Relaxed point defects in MgSe (Fm-3m)

Each is one defect in a periodic cell, named by the atoms that it adds and removes. Nearby atoms may have rearranged, and its site needn't be the most stable one. Unless it was free, the lattice is the bulk crystal's, which may come from another functional.

One interstitial H atom (HMg27Se27, charge +1), loosely relaxed in r2SCAN+rVV10:
55
Lattice="-8.183 0 8.183 0 8.183 8.183 -8.183 8.183 0" pbc="T T T"
Mg -2.726 2.743 0.024
Mg -5.44 2.743 2.744
Se -2.764 2.742 2.73
Mg -8.183 5.485 2.727
Se -5.455 5.471 2.729
Mg -5.47 8.125 2.714
Se -8.189 8.212 2.731
Mg -0.145 2.742 2.78
Se -5.453 2.741 5.421
Mg -2.742 2.743 5.442
Mg -10.927 5.484 5.442
Se -2.743 5.48 5.441
Se -10.927 8.188 5.44
Se -5.477 8.23 5.445
Mg -2.743 8.185 5.442
Mg -8.16 2.743 5.459
Se -8.197 5.451 5.452
Mg -5.47 5.486 5.452
Mg -8.206 8.18 5.459
Se -8.211 10.926 5.464
Mg -5.578 10.925 5.68
Mg -5.406 2.741 8.042
Mg -8.186 0.007 8.182
Se -8.143 2.742 8.226
Se -10.916 5.45 8.171
Mg -13.64 5.485 8.185
Mg -8.186 5.477 8.182
Se -5.454 5.456 8.18
Mg -2.724 5.489 8.162
Se -13.637 8.212 8.179
Mg -10.909 8.178 8.162
Se -8.183 8.196 8.184
Mg -5.457 8.182 8.186
Se -2.732 8.219 8.17
Se -10.905 10.926 8.157
Mg -8.179 10.925 8.188
Se -5.45 10.926 8.247
Se -8.182 13.653 8.186
Mg -10.686 10.925 10.79
Mg -10.916 5.486 10.897
Se -8.188 5.455 10.915
Mg -5.469 5.542 10.899
Se -10.923 8.23 10.89
Mg -8.183 8.182 10.91
Se -5.455 8.196 10.913
Mg -2.733 8.181 10.897
Se -13.663 10.921 10.889
Se -8.119 10.925 10.917
Se -10.922 13.62 10.89
H -12.544 10.93 12.006
Mg -8.205 5.489 13.644
Se -8.197 8.217 13.636
Mg -5.47 8.18 13.635
Se -10.976 10.928 13.575
Se -13.661 13.62 13.629

One interstitial H atom (HMg27Se27, charge -1), loosely relaxed in r2SCAN+rVV10:
55
Lattice="-8.183 0 8.183 0 8.183 8.183 -8.183 8.183 0" pbc="T T T"
Mg -5.437 5.435 0.014
Mg -2.626 5.273 2.697
Mg -8.183 5.512 2.724
Se -5.484 5.49 2.733
Se -8.22 8.275 2.69
Mg -2.773 0.014 2.763
Se -3.056 2.641 2.947
Mg -5.456 5.443 5.449
Se -8.174 5.491 5.427
Mg -8.192 8.194 5.448
Se -5.462 8.206 5.448
Se -8.209 10.933 5.407
Mg -5.457 0.006 5.453
Se -5.46 2.716 5.463
Mg -10.896 5.432 5.471
Se -2.735 5.482 5.471
Se -10.911 8.144 5.492
Mg -10.95 10.901 5.511
Se -7.967 2.664 7.887
Mg -8.148 0.023 8.139
Mg -13.583 10.905 8.148
Mg -8.148 10.9 8.134
Se -10.905 5.467 8.186
Se -5.431 5.485 8.172
Mg -2.717 5.494 8.189
Se -13.604 8.148 8.184
Mg -10.887 8.167 8.209
Se -8.174 8.177 8.168
Mg -5.443 8.21 8.19
Se -2.702 8.266 8.209
Se -10.896 10.912 8.199
Se -5.459 10.919 8.189
Se -8.183 13.651 8.181
Mg -8.198 5.317 8.255
Mg -10.599 2.802 8.507
H -9.394 3.536 9.744
Mg -8.238 2.807 10.831
Mg -5.451 5.468 10.91
Se -5.482 8.147 10.912
Mg -13.641 8.19 10.903
Se -10.922 8.174 10.918
Mg -8.196 8.203 10.9
Se -13.674 10.931 10.887
Se -8.219 10.917 10.881
Mg -5.574 10.903 10.932
Se -10.909 13.649 10.911
Se -8.124 5.593 10.953
Mg -10.956 10.895 10.951
Mg -8.167 10.906 13.54
Mg -8.182 5.47 13.634
Mg -10.904 8.208 13.647
Se -8.182 8.154 13.617
Se -10.903 10.918 13.639
Se -13.627 13.63 13.648
Mg -13.619 10.919 13.658
